Relaxed crystal structures

Ca3Cu4Zn4 (I-43m), relaxed in r2SCAN:
{"group": "I-43m", "cell": {"a": 7.464}, "sites": [["Ca", "6b", 0, 0.5, 0.5], ["Cu", "8c", 0.12, 0.12, 0.12], ["Zn", "8c", 0.3017, 0.3017, 0.3017]]}

Cu4ZnAl (Amm2), relaxed in r2SCAN:
{"group": "Amm2", "cell": {"a": 4.227, "b": 7.83, "c": 4.419}, "sites": [["Al", "2a", 0, 0, 0], ["Cu", "4d", 0, 0.3314, 0.0081], ["Zn", "2b", 0.5, 0, 0.3742], ["Cu", "4e", 0.5, 0.3323, 0.3657]]}

Cu4ZnAl (P4/nmm), relaxed in r2SCAN:
{"group": "P4/nmm", "origin": 1, "cell": {"a": 3.725, "c": 10.529}, "sites": [["Zn", "2c", 0, 0.5, 0.9973], ["Al", "2c", 0, 0.5, 0.3354], ["Cu", "2c", 0, 0.5, 0.6671], ["Cu", "4f", 0, 0, 0.1687], ["Cu", "2b", 0, 0, 0.5]]}

Cu3Al (I4/mmm), no spin, relaxed in r2SCAN:
{"group": "I4/mmm", "cell": {"a": 3.616, "c": 7.351}, "sites": [["Al", "2a", 0, 0, 0], ["Cu", "2b", 0, 0, 0.5], ["Cu", "4d", 0, 0.5, 0.25]]}

Cu4ZnAl (Pmmn), relaxed in r2SCAN:
{"group": "Pmmn", "origin": 1, "cell": {"a": 5.191, "b": 4.196, "c": 13.4}, "sites": [["Zn", "2a", 0, 0, 0.0594], ["Zn", "2b", 0, 0.5, 0.9414], ["Cu", "4f", 0.25, 0, 0.2246], ["Al", "2a", 0, 0, 0.3902], ["Cu", "2b", 0, 0.5, 0.6094], ["Cu", "4f", 0.2509, 0, 0.5554], ["Al", "2a", 0, 0, 0.7212], ["Cu", "2b", 0, 0.5, 0.2771], ["Cu", "4f", 0.2506, 0, 0.8876]]}

NiCuZn2 (P4/mmm), relaxed in r2SCAN:
{"group": "P4/mmm", "cell": {"a": 2.668, "c": 6.761}, "sites": [["Ni", "1a", 0, 0, 0], ["Cu", "1b", 0, 0, 0.5], ["Zn", "2h", 0.5, 0.5, 0.2405]]}

Mg2CuZn3 (R-3m), relaxed in r2SCAN:
{"group": "R-3m", "cell": {"a": 5.073, "c": 12.397}, "sites": [["Mg", "6c", 0, 0, 0.3735], ["Cu", "3a", 0, 0, 0], ["Zn", "9d", 0.5, 0, 0.5]]}

Mg2CuZn3 (P63/mmc), relaxed in r2SCAN:
{"group": "P6_3/mmc", "cell": {"a": 5.068, "c": 16.59}, "sites": [["Mg", "4e", 0, 0, 0.096], ["Mg", "4f", "1/3", "2/3", 0.8443], ["Cu", "4f", "1/3", "2/3", 0.1235], ["Zn", "6g", 0.5, 0, 0], ["Zn", "6h", 0.1665, 0.333, 0.25]]}

Mg2CuZn3 (P4332), relaxed in r2SCAN:
{"group": "P4_332", "cell": {"a": 7.172}, "sites": [["Mg", "8c", 0.0022, 0.0022, 0.0022], ["Cu", "4b", 0.625, 0.625, 0.625], ["Zn", "12d", 0.125, 0.3703, 0.8797]]}
